Relaxed crystal structures

SnO (I41/a), relaxed in r2SCAN:
{"group": "I4_1/a", "origin": 2, "cell": {"a": 9.441, "c": 7.306}, "sites": [["Sn", "16f", 1.0017, -0.005, 0.2276], ["O", "16f", 0.0999, 0.0972, 0.0003]]}

Sn2O3 (P42/m), relaxed in r2SCAN:
{"group": "P4_2/m", "cell": {"a": 9.699, "c": 3.228}, "sites": [["Sn", "4j", 0.2566, 0.0018, 0], ["Sn", "4j", 0.2536, 0.4971, 0], ["O", "4j", 0.4012, 0.6506, 0], ["O", "4j", 0.4079, 0.1576, 0], ["O", "4j", 0.9002, 0.6493, 0]]}
